Relaxed point defects in Hf3GaC2 (P63/mmc)

Each is one defect in a periodic cell, named by the atoms that it adds and removes. Nearby atoms may have rearranged, and its site needn't be the most stable one. Unless it was free, the lattice is the bulk crystal's, which may come from another functional.

V in place of one Hf atom (C36Ga18Hf53V), relaxed in r2SCAN:
108
Lattice="-9.8738 0 0 4.9369 -8.551 0 0 0 19.1883" pbc="T T T"
Hf -4.937 -8.546 0.011
Hf -1.657 -8.545 0.023
Hf 1.657 -8.545 0.023
Hf -6.579 -5.703 0.011
Hf -3.295 -5.703 0.011
Hf 0 -5.698 0.025
Hf -4.937 -2.863 0.023
Hf -1.644 -2.852 0.025
Hf 1.644 -2.852 0.025
C -3.346 -7.569 1.408
C 0 -7.594 1.412
C 3.346 -7.569 1.408
C -4.937 -4.814 1.408
C -1.651 -4.753 1.407
C 1.651 -4.753 1.407
C -6.589 -1.904 1.412
C -3.285 -1.904 1.412
C 0 -1.894 1.407
V -4.937 -6.651 2.37
Hf -1.671 -6.648 2.581
Hf 1.671 -6.648 2.581
Hf -6.572 -3.824 2.581
Hf -3.302 -3.824 2.581
Hf 0 -3.8 2.582
Hf -4.937 -0.95 2.568
Hf -8.243 -0.93 2.581
Hf -1.631 -0.93 2.581
Ga -4.937 -8.361 4.731
Ga -6.418 -5.796 4.731
Ga -3.456 -5.796 4.731
Ga 0 -5.721 4.79
Ga -8.21 -2.84 4.79
Ga -4.937 -2.847 4.799
Ga -1.664 -2.84 4.79
Ga -6.58 -0.002 4.799
Ga -3.294 -0.002 4.799
Hf -1.653 -6.654 7.013
Hf 1.653 -6.654 7.013
Hf -6.576 -3.805 7.013
Hf -3.297 -3.805 7.013
Hf 0 -3.8 7.016
Hf -4.937 -0.95 7.026
Hf -8.229 -0.942 7.013
Hf -1.644 -0.942 7.013
Hf -4.937 -6.651 7.07
C -3.285 -7.604 8.209
C 0 -7.597 8.191
C 3.285 -7.604 8.209
C -1.647 -4.751 8.184
C 1.647 -4.751 8.184
C -4.937 -4.744 8.209
C -6.586 -1.902 8.191
C -3.288 -1.902 8.191
C 0 -1.899 8.184
Hf -3.288 -5.699 9.59
Hf 0 -5.701 9.577
Hf 3.288 -5.699 9.59
Hf -1.646 -2.85 9.577
Hf 1.646 -2.85 9.577
Hf -4.937 -2.85 9.583
Hf -6.582 0 9.583
Hf -3.292 0 9.583
Hf 0 -0.004 9.59
C -4.937 -6.651 10.978
C -1.645 -6.651 10.971
C 1.645 -6.651 10.971
C -6.583 -3.8 10.971
C -3.291 -3.8 10.971
C 0 -3.8 10.966
C -8.228 -0.951 10.971
C -4.937 -0.95 10.972
C -1.646 -0.951 10.971
Hf -3.29 -7.602 12.148
Hf 0 -7.6 12.145
Hf 3.29 -7.602 12.148
Hf -4.937 -4.749 12.148
Hf -1.643 -4.749 12.143
Hf 1.643 -4.749 12.143
Hf -6.583 -1.901 12.145
Hf -3.291 -1.901 12.145
Hf 0 -1.903 12.143
Ga -3.283 -5.696 14.394
Ga 0 -5.701 14.395
Ga 3.283 -5.696 14.394
Ga -1.646 -2.85 14.395
Ga 1.646 -2.85 14.395
Ga -4.937 -2.843 14.397
Ga -6.576 -0.004 14.397
Ga -3.298 -0.004 14.397
Ga 0 -0.009 14.394
Hf -3.291 -7.601 16.641
Hf 3.291 -7.601 16.641
Hf -4.937 -4.751 16.641
Hf -1.645 -4.75 16.647
Hf 1.645 -4.75 16.647
Hf 0 -1.901 16.647
Hf 0 -7.602 16.653
Hf -6.582 -1.9 16.653
Hf -3.292 -1.9 16.653
C -4.937 -6.651 17.803
C -1.645 -6.652 17.819
C 1.645 -6.652 17.819
C -6.582 -3.799 17.819
C -3.292 -3.799 17.819
C 0 -3.8 17.822
C -8.227 -0.95 17.819
C -4.937 -0.95 17.833
C -1.647 -0.95 17.819

V in place of one Ga atom (C36Ga17Hf54V, net moment 3.2 μB), relaxed in r2SCAN:
108
Lattice="-9.8738 0 0 4.9369 -8.551 0 0 0 19.1883" pbc="T T T"
Hf 0.002 -5.699 0.005
Hf -4.935 -2.849 0.007
C -3.284 -7.597 1.345
C 3.289 -7.597 1.345
C 0.002 -1.905 1.345
C 0.002 -7.6 1.396
C -4.935 -4.743 1.388
C -1.644 -4.749 1.396
C 1.648 -4.749 1.396
C -6.575 -1.902 1.388
C -3.295 -1.902 1.388
Hf -4.935 -6.659 2.522
Hf -8.234 -0.944 2.522
Hf -1.635 -0.944 2.522
Hf -1.657 -6.657 2.559
Hf 1.662 -6.657 2.56
Hf -6.588 -3.804 2.581
Hf -3.282 -3.804 2.581
Hf 0.002 -3.784 2.56
Hf -4.935 -0.94 2.581
Ga -1.802 -8.55 4.798
V -4.935 -8.55 4.797
Ga -6.501 -5.835 4.798
Ga -3.369 -5.837 4.798
Ga 0 -5.701 4.798
Ga -4.935 -2.849 4.798
Ga -8.304 -2.712 4.798
Ga -1.565 -2.708 4.798
Ga -3.128 -0.001 4.798
Hf -1.657 -6.657 7.036
Hf 1.662 -6.657 7.036
Hf -6.588 -3.803 7.015
Hf -3.282 -3.804 7.015
Hf 0.003 -3.783 7.036
Hf -4.935 -0.94 7.015
Hf -4.934 -6.659 7.074
Hf -8.234 -0.944 7.074
Hf -1.635 -0.944 7.073
C 0.002 -7.6 8.199
C -4.934 -4.743 8.208
C -1.643 -4.749 8.199
C 1.648 -4.749 8.2
C -6.575 -1.902 8.208
C -3.294 -1.902 8.208
C -3.284 -7.597 8.25
C 3.289 -7.597 8.251
C 0.003 -1.904 8.251
Hf -4.934 -8.55 9.625
Hf -6.582 -5.695 9.601
Hf -3.287 -5.695 9.601
Hf 0.002 -5.699 9.591
Hf -8.223 -2.852 9.601
Hf -1.646 -2.852 9.6
Hf -4.934 -2.849 9.588
Hf -6.576 0.001 9.601
Hf -3.293 0.001 9.6
C -4.935 -6.647 10.992
C -1.641 -6.648 10.984
C 1.646 -6.648 10.984
C -6.579 -3.799 10.984
C -3.29 -3.798 10.983
C 0.002 -3.801 10.984
C -8.224 -0.95 10.992
C -4.934 -0.95 10.983
C -1.645 -0.95 10.992
Hf -3.287 -7.598 12.162
Hf 0.002 -7.599 12.154
Hf 3.292 -7.598 12.162
Hf -4.934 -4.747 12.158
Hf -1.643 -4.749 12.154
Hf 1.647 -4.75 12.154
Hf -6.578 -1.9 12.158
Hf -3.291 -1.9 12.157
Hf 0.002 -1.901 12.162
Ga -4.934 -8.55 14.392
Ga -6.582 -5.692 14.392
Ga -3.287 -5.692 14.392
Ga 0.002 -5.7 14.392
Ga -8.22 -2.854 14.392
Ga -1.649 -2.854 14.392
Ga -4.934 -2.849 14.392
Ga -6.573 -0.001 14.392
Ga -3.296 -0.001 14.392
Hf -3.287 -7.599 16.622
Hf 0.002 -7.599 16.631
Hf 3.292 -7.599 16.622
Hf -4.935 -4.747 16.627
Hf -1.643 -4.75 16.631
Hf 1.647 -4.75 16.63
Hf -6.578 -1.9 16.627
Hf -3.291 -1.9 16.627
Hf 0.002 -1.901 16.622
C -4.935 -6.647 17.792
C -1.642 -6.649 17.8
C 1.646 -6.649 17.8
C -6.58 -3.799 17.801
C -3.29 -3.799 17.801
C 0.002 -3.801 17.8
C -8.224 -0.95 17.792
C -1.645 -0.95 17.793
C -4.935 -0.95 17.801
Hf -4.935 -8.55 19.159
Hf -6.582 -5.695 19.183
Hf -3.288 -5.695 19.183
Hf -8.223 -2.853 19.183
Hf -1.646 -2.853 19.184
Hf -6.576 0 19.183
Hf -3.293 0 19.184

V in place of one C atom (C35Ga18Hf54V, net moment 2.4 μB), relaxed in r2SCAN:
108
Lattice="-9.8738 0 0 4.9369 -8.551 0 0 0 19.1883" pbc="T T T"
Hf 0 -5.716 0.009
Hf -8.215 -2.843 0.009
Hf -1.659 -2.843 0.009
C -3.291 -7.601 1.361
C 0 -7.605 1.371
C 3.291 -7.601 1.361
C -1.648 -4.752 1.38
C 1.648 -4.752 1.38
C -4.937 -4.75 1.361
C -6.579 -1.898 1.371
C -3.295 -1.898 1.371
C 0 -1.897 1.38
Hf -4.937 -6.651 2.528
Hf -1.65 -6.653 2.54
Hf 1.65 -6.653 2.54
Hf -6.578 -3.803 2.54
Hf -3.296 -3.803 2.54
Hf 0 -3.8 2.549
Hf -4.937 -0.95 2.534
Hf -8.228 -0.945 2.54
Hf -1.646 -0.945 2.54
Ga -4.937 -8.535 4.766
Ga -6.568 -5.709 4.766
Ga -3.305 -5.709 4.766
Ga 0 -5.712 4.764
Ga -8.218 -2.845 4.764
Ga -4.937 -2.842 4.762
Ga -1.656 -2.845 4.764
Ga -6.575 -0.004 4.762
Ga -3.299 -0.004 4.762
Hf -4.937 -6.651 7.009
Hf -1.641 -6.661 6.981
Hf 1.641 -6.661 6.981
Hf -6.576 -3.791 6.981
Hf -3.298 -3.791 6.981
Hf 0 -3.8 6.985
Hf -4.937 -0.95 6.996
Hf -8.217 -0.949 6.981
Hf -1.657 -0.949 6.981
C -3.293 -7.6 8.172
C 0 -7.603 8.166
C 3.293 -7.6 8.172
C -4.937 -4.753 8.172
C -1.656 -4.757 8.163
C 1.656 -4.757 8.163
C -6.58 -1.899 8.166
C -3.293 -1.899 8.166
C 0 -1.888 8.163
Hf -3.236 -5.669 9.51
Hf 0 -5.708 9.531
Hf 3.236 -5.669 9.51
Hf -8.222 -2.847 9.531
Hf -1.652 -2.847 9.531
Hf 0 -0.063 9.51
Hf -1.651 -8.548 9.551
Hf 1.651 -8.548 9.551
Hf -4.937 -2.857 9.551
C -1.663 -6.644 10.929
C 1.663 -6.644 10.929
C -6.58 -3.819 10.929
C -3.294 -3.819 10.929
C 0 -3.8 10.876
C -4.937 -0.95 10.94
C -8.243 -0.938 10.929
C -1.631 -0.938 10.929
Hf 0 -7.598 12.106
Hf -1.615 -4.733 12.061
Hf 1.615 -4.733 12.061
Hf -6.585 -1.902 12.106
Hf -3.289 -1.902 12.106
Hf 0 -1.935 12.061
Hf -3.242 -7.629 12.186
Hf 3.242 -7.629 12.186
Hf -4.937 -4.693 12.186
V -4.937 -6.651 14.075
Ga 0 -5.676 14.363
Ga -2.864 -5.454 14.426
Ga 2.864 -5.454 14.426
Ga -1.624 -2.863 14.363
Ga 1.624 -2.863 14.363
Ga -4.937 -2.776 14.362
Ga 0 -0.494 14.426
Ga -6.518 -0.037 14.362
Ga -3.355 -0.037 14.362
Hf -3.291 -7.601 16.574
Hf 0 -7.596 16.606
Hf 3.291 -7.601 16.574
Hf -4.937 -4.75 16.574
Hf -6.587 -1.903 16.606
Hf -3.287 -1.903 16.606
Hf -1.604 -4.726 16.682
Hf 1.604 -4.726 16.682
Hf 0 -1.949 16.682
C -4.937 -6.651 17.769
C -1.647 -6.655 17.793
C 1.647 -6.655 17.793
C -6.578 -3.8 17.793
C -3.296 -3.8 17.793
C -4.937 -0.95 17.779
C -8.226 -0.947 17.793
C -1.648 -0.947 17.793
C 0 -3.8 17.875
Hf -4.937 -8.547 19.161
Hf -1.649 -8.549 19.162
Hf 1.649 -8.549 19.162
Hf -6.579 -5.703 19.161
Hf -3.295 -5.703 19.161
Hf -4.937 -2.854 19.162
